Relaxed surfaces of ScMgGa2 (Amm2)

Miller indices refer to the conventional cell with roughly a = 4.0 Å, b = 4.0 Å, c = 10.0 Å. A slab's termination, or an adsorbate's site, needn't be the most stable one. Unless it was free, the lattice is the bulk crystal's, which may come from another functional.

A (001) slab with O added as an adsorbate (8 Ga, 4 Mg, 1 O and 4 Sc atoms), relaxed in RPBE with the first 8 atoms held:
17
Lattice="4.0799 4.0412 0 -4.0799 4.0412 0 0 0 22.7223" pbc="T T F"
Mg 0 2.021 6.38
Mg 0 6.062 6.38
Ga -2.04 4.041 6.685
Ga 2.04 4.041 6.685
Ga -2.04 2.021 8.423
Ga 2.04 2.021 8.423
Sc 0 0 8.987
Sc 0 4.041 8.987
Mg 1.809 2.021 11.185
Mg 1.981 6.062 11.159
Ga 3.94 3.909 11.889
Ga -0.14 4.174 11.889
Ga -0.396 2.021 13.464
Ga 0.373 6.062 13.837
Sc 2.002 3.685 14.054
Sc -2.078 4.397 14.054
O -1.544 6.062 14.954

A (001) slab with O added as an adsorbate (8 Ga, 4 Mg, 1 O and 4 Sc atoms), relaxed in RPBE with the first 8 atoms held:
17
Lattice="4.0799 4.0412 0 -4.0799 4.0412 0 0 0 22.7223" pbc="T T F"
Mg 0 2.021 6.38
Mg 0 6.062 6.38
Ga -2.04 4.041 6.685
Ga 2.04 4.041 6.685
Ga -2.04 2.021 8.423
Ga 2.04 2.021 8.423
Sc 0 0 8.987
Sc 0 4.041 8.987
Mg 2.04 2.021 11.122
Mg -2.04 2.021 11.203
Ga 0 0 11.913
Ga 0 4.041 11.913
Ga 0.487 2.021 13.582
Ga -0.487 6.062 13.582
Sc -2.04 3.639 14.145
Sc 2.04 4.443 14.145
O -2.04 2.021 15.178

A (001) slab (8 Ga, 4 Mg and 4 Sc atoms), relaxed in RPBE with the first 8 atoms held:
16
Lattice="4.0799 4.0412 0 -4.0799 4.0412 0 0 0 22.7223" pbc="T T F"
Mg 0 2.021 6.38
Mg 0 6.062 6.38
Ga -2.04 4.041 6.685
Ga 2.04 4.041 6.685
Ga -2.04 2.021 8.423
Ga 2.04 2.021 8.423
Sc 0 0 8.987
Sc 0 4.041 8.987
Mg 2.039 2.021 11.243
Mg 2.036 6.062 11.244
Ga -0.003 4.041 11.824
Ga 4.077 4.042 11.824
Ga -0.007 2.021 13.602
Ga 0 6.062 13.602
Sc -2.043 4.042 13.889
Sc 2.037 4.04 13.889

A (111) slab with O added as an adsorbate (6 Ga, 3 Mg, 1 O and 3 Sc atoms), relaxed in RPBE with the first 6 atoms held:
13
Lattice="5.4325 0 0 1.5321 5.5344 0 0 0 21.3539" pbc="T T F"
Ga 2.398 2.428 6.163
Mg 2.595 5.286 6.483
Ga 3.825 0.448 7.018
Sc 5.166 3.002 7.016
Ga 3.901 4.822 8.961
Mg 2.592 2.205 9.122
Sc 6.666 5.481 9.559
Ga 5.41 2.865 9.888
Ga 3.927 1.677 11.701
Mg 4.351 4.573 12.143
Sc 1.281 2.543 12.431
Ga 1.733 5.49 12.742
O 5.966 4.076 13.344

A (111) slab with O added as an adsorbate (6 Ga, 3 Mg, 1 O and 3 Sc atoms), relaxed in RPBE with the first 6 atoms held:
13
Lattice="5.4325 0 0 1.5321 5.5344 0 0 0 21.3539" pbc="T T F"
Ga 6.908 5.439 6.08
Sc 1.317 2.642 6.486
Ga 3.994 1.877 6.954
Mg 4.127 4.817 6.982
Ga 5.418 2.926 8.961
Sc 5.175 0.014 9.116
Mg 2.642 2.214 9.59
Ga 3.886 4.852 9.87
Ga 3.825 0.46 11.667
Sc 5.146 2.994 11.903
Mg 1.073 0.036 12.386
Ga 2.671 2.676 12.937
O 0.921 1.949 13.065
